Relaxed structures from a DFT study of Si substituting for Al at the coincidence interface of NiAl(110) with Ta-terminated WC-type TaN(0001)

They can include metastable forms and reference structures, such as a clean host or a free molecule. Learned potentials proposed many of the starting structures, and made any amorphous part.

A slab (Al77N60Ni78SiTa80), relaxed in r2SCAN with the first 66 atoms held:
296
Lattice="-8.5906 8.0993 0 -5.7271 -12.149 0 0 0 34.22" pbc="T T F"
N -5.776 -12.077 13.678
N -7.926 -10.06 13.691
N -5.057 -9.253 13.666
N -7.192 -7.238 13.715
N -4.347 -6.405 13.658
N -9.377 -5.212 13.719
N -6.496 -4.389 13.7
N -3.619 -3.574 13.664
N -11.529 -3.186 13.681
N -8.662 -2.391 13.712
N -5.774 -1.571 13.706
N -2.891 -0.736 13.701
N -10.801 -0.348 13.687
N -7.946 0.446 13.712
N -5.075 1.257 13.721
N -10.095 2.502 13.665
N -7.24 3.281 13.685
N -4.354 4.089 13.689
N -9.35 5.323 13.689
N -6.504 6.116 13.692
Ta -6.258 -10.439 15.127
Ta -10.57 -6.49 15.116
Ta -4.807 -4.744 15.087
Ta -12.706 -4.4 15.136
Ta -1.972 -3.976 15.134
Ta -4.045 -1.955 15.143
Ta -12.017 -1.556 15.139
Ta -1.183 -1.141 15.142
Ta -11.3 1.288 15.13
Ta -8.502 2.066 15.136
Ta -8.389 -8.433 15.154
Ta -5.473 -7.631 15.151
Ta -7.681 -5.612 15.211
Ta -9.924 -3.611 15.167
Ta -6.971 -2.798 15.161
Ta -9.159 -0.771 15.153
Ta -6.274 0.002 15.209
Ta -3.388 0.92 15.209
Ta -5.632 2.887 15.154
Ta -7.689 4.861 15.161
Ni -6.776 -7.657 17.292
Ni -6.16 -3.87 17.343
Ni -3.618 -3.742 17.341
Ni -8.66 -3.427 17.311
Ni -9.226 4.608 17.335
Al -5 -9.488 17.447
Ni -9.249 -7.402 17.401
Al -4.876 -5.99 17.439
Ni -12.14 -3.371 17.392
Ni -11.786 0.283 17.415
Ni -0.622 0.339 17.368
Ni -8.971 0.642 17.386
Ni -6.026 4.74 17.429
Al -7.783 -9.829 17.483
Al -10.506 -5.218 17.467
Al -10.401 -1.681 17.462
Al -2.237 -1.731 17.526
Al -7.613 -1.33 17.498
Al -10.517 2.52 17.458
Al -7.501 2.811 17.491
Al -7.726 6.531 17.461
Al -5.051 -1.598 17.575
Ni -3.52 0.257 17.595
Ni -6.215 0.777 17.558
Al -4.656 2.576 17.6
Al -7.745 -5.571 17.841
Si -8.921 3.734 4.59
Ta -6.264 -10.473 6.508
Ta -8.401 -8.453 6.512
Ta -5.545 -7.646 6.504
Ta -10.543 -6.413 6.512
Ta -7.69 -5.619 6.504
Ta -4.844 -4.799 6.505
Ta -12.69 -4.392 6.507
Ta -2.016 -3.982 6.488
Ta -9.841 -3.592 6.505
Ta -6.979 -2.782 6.509
Ta -4.124 -1.966 6.505
Ta -11.993 -1.563 6.5
Ta -1.249 -1.137 6.505
Ta -9.113 -0.771 6.511
Ta -6.257 0.042 6.511
Ta -3.385 0.869 6.512
Ta -11.286 1.25 6.503
Ta -8.39 2.037 6.482
Ta -5.511 2.883 6.513
Ta -7.652 4.947 6.486
N -10.08 2.48 7.949
N -5.784 -12.09 7.971
N -7.928 -10.067 7.982
N -5.067 -9.259 7.973
N -10.071 -8.048 7.977
N -7.215 -7.233 7.976
N -4.354 -6.429 7.966
N -12.207 -6.007 7.972
N -9.36 -5.211 7.98
N -6.502 -4.4 7.978
N -3.658 -3.583 7.971
N -11.508 -3.186 7.974
N -8.647 -2.378 7.981
N -5.782 -1.563 7.98
N -2.917 -0.748 7.972
N -10.797 -0.354 7.969
N -7.922 0.44 7.973
N -5.06 1.27 7.977
N -7.205 3.291 7.955
N -9.361 5.325 7.95
Ta -6.261 -10.47 9.382
Ta -8.408 -8.446 9.389
Ta -5.547 -7.636 9.379
Ta -10.554 -6.424 9.386
Ta -7.695 -5.612 9.388
Ta -4.834 -4.801 9.377
Ta -12.704 -4.396 9.38
Ta -1.966 -3.991 9.366
Ta -9.84 -3.588 9.386
Ta -6.98 -2.778 9.388
Ta -4.115 -1.963 9.383
Ta -11.989 -1.563 9.378
Ta -1.249 -1.156 9.378
Ta -9.126 -0.755 9.386
Ta -6.261 0.056 9.391
Ta -3.397 0.869 9.392
Ta -11.273 1.272 9.372
Ta -8.409 2.08 9.37
Ta -5.545 2.889 9.386
Ta -7.692 4.915 9.371
N -5.782 -12.091 10.822
N -7.932 -10.067 10.832
N -5.067 -9.255 10.822
N -7.217 -7.228 10.835
N -4.351 -6.421 10.816
N -9.36 -5.211 10.836
N -6.506 -4.399 10.832
N -3.634 -3.581 10.816
N -11.51 -3.185 10.826
N -8.649 -2.376 10.834
N -5.784 -1.563 10.835
N -2.917 -0.749 10.831
N -10.794 -0.349 10.823
N -7.93 0.458 10.83
N -5.067 1.268 10.839
N -10.077 2.488 10.812
N -7.218 3.291 10.822
N -4.353 4.099 10.832
N -9.36 5.322 10.816
N -6.5 6.127 10.823
Ta -4.83 -4.795 12.25
Ta -6.259 -10.466 12.261
Ta -8.408 -8.446 12.275
Ta -5.544 -7.629 12.262
Ta -10.557 -6.43 12.268
Ta -7.694 -5.613 12.293
Ta -12.704 -4.401 12.262
Ta -1.963 -3.984 12.25
Ta -9.843 -3.593 12.278
Ta -6.981 -2.778 12.28
Ta -4.109 -1.957 12.271
Ta -11.988 -1.561 12.261
Ta -1.245 -1.151 12.266
Ta -9.127 -0.759 12.274
Ta -6.261 0.052 12.289
Ta -3.397 0.869 12.288
Ta -11.273 1.277 12.254
Ta -8.413 2.075 12.263
Ta -5.548 2.88 12.277
Ta -7.694 4.913 12.263
Ni -3.431 -5.668 19.428
Al -13.471 -3.555 19.446
Ni -11.995 -1.538 19.419
Ni -6.354 -9.67 19.486
Al -4.867 -7.68 19.481
Al -10.548 -7.562 19.54
Ni -11.958 -5.509 19.453
Al -4.849 -3.608 19.505
Al -2.025 -3.603 19.468
Al -10.518 -3.49 19.486
Ni -9.027 -1.501 19.505
Al -2.007 0.431 19.515
Al -10.5 0.482 19.457
Al -7.67 0.565 19.531
Ni -9.092 2.553 19.458
Al -7.683 4.613 19.467
Ni -9.188 6.553 19.46
Al -7.746 -7.627 19.557
Ni -6.198 -5.626 19.613
Al -7.635 -3.531 19.555
Ni -3.505 -1.565 19.591
Ni -6.276 -1.494 19.62
Al -4.857 0.512 19.599
Ni -3.383 2.495 19.6
Ni -6.219 2.583 19.571
Ni -9.198 -5.551 19.655
Al -4.841 -9.626 21.492
Ni -6.253 -7.584 21.539
Ni -9.134 -3.567 21.547
Ni -12.024 -3.532 21.472
Ni -3.402 -3.52 21.538
Al -10.561 -1.534 21.496
Al -1.971 -1.531 21.548
Ni -11.97 0.474 21.476
Ni -9.137 0.498 21.531
Ni -0.548 0.495 21.515
Al -10.567 2.525 21.499
Al -7.726 2.539 21.547
Ni -6.292 4.534 21.533
Ni -9.149 4.552 21.486
Al -7.718 6.576 21.502
Al -7.687 -9.619 21.572
Ni -9.144 -7.575 21.586
Al -10.618 -5.563 21.578
Al -7.685 -5.571 21.579
Al -4.781 -5.584 21.565
Ni -6.234 -3.566 21.581
Al -7.705 -1.527 21.582
Al -4.846 -1.517 21.614
Ni -6.284 0.524 21.598
Ni -3.397 0.496 21.591
Al -4.832 2.534 21.59
Al -4.808 -7.587 23.538
Al -10.592 -3.558 23.541
Al -13.428 -3.546 23.531
Ni -12 -1.531 23.542
Al -10.575 0.496 23.542
Ni -6.239 -9.598 23.56
Al -7.682 -7.585 23.571
Ni -12.036 -5.589 23.571
Ni -9.146 -5.577 23.59
Ni -6.239 -5.554 23.59
Ni -3.368 -5.556 23.592
Al -7.705 -3.551 23.569
Al -4.795 -3.536 23.602
Al -1.962 -3.538 23.577
Ni -9.162 -1.543 23.562
Ni -6.276 -1.53 23.604
Ni -3.368 -1.498 23.616
Al -7.725 0.493 23.574
Al -4.839 0.512 23.591
Al -1.954 0.522 23.574
Ni -9.166 2.517 23.585
Ni -6.3 2.519 23.585
Ni -3.397 2.552 23.584
Al -7.743 4.548 23.564
Al -4.865 4.551 23.572
Ni -9.136 6.591 23.587
Ni -6.25 -11.63 25.561
Al -7.686 -9.607 25.587
Al -4.827 -9.612 25.582
Ni -9.139 -7.589 25.562
Ni -6.239 -7.581 25.559
Al -10.584 -5.575 25.588
Al -7.7 -5.571 25.594
Al -4.825 -5.56 25.589
Ni -9.154 -3.557 25.555
Ni -12.011 -3.545 25.557
Ni -6.274 -3.543 25.567
Ni -3.368 -3.529 25.644
Al -10.576 -1.526 25.579
Al -7.721 -1.526 25.593
Al -4.841 -1.513 25.597
Ni -11.988 0.502 25.556
Ni -9.154 0.496 25.561
Ni -6.288 0.503 25.58
Ni -3.391 0.515 25.567
Al -7.715 2.525 25.586
Al -4.841 2.527 25.595
Ni -6.286 4.542 25.564
Ni -9.152 4.557 25.634
Al -7.699 6.578 25.586
Al -1.958 -1.522 25.66
Al -10.565 2.546 25.652
Ni -6.262 -9.615 27.497
Ni -11.99 -5.569 27.513
Ni -9.144 -5.572 27.496
Ni -6.275 -5.565 27.503
Ni -3.492 -5.594 27.511
Ni -11.991 -1.513 27.499
Ni -9.148 -1.52 27.5
Ni -6.288 -1.518 27.507
Ni -3.493 -1.48 27.507
Ni -9.05 2.5 27.51
Ni -6.274 2.529 27.506
Ni -3.398 2.533 27.495
Ni -9.028 6.622 27.511
Al -7.696 -7.594 27.674
Al -4.839 -7.596 27.694
Al -13.414 -3.529 27.697
Al -10.57 -3.543 27.683
Al -7.717 -3.544 27.681
Al -4.859 -3.538 27.678
Al -10.571 0.514 27.677
Al -7.71 0.497 27.698
Al -4.843 0.517 27.692
Al -1.965 0.508 27.674
Al -4.836 4.55 27.681
Al -7.686 4.556 27.684
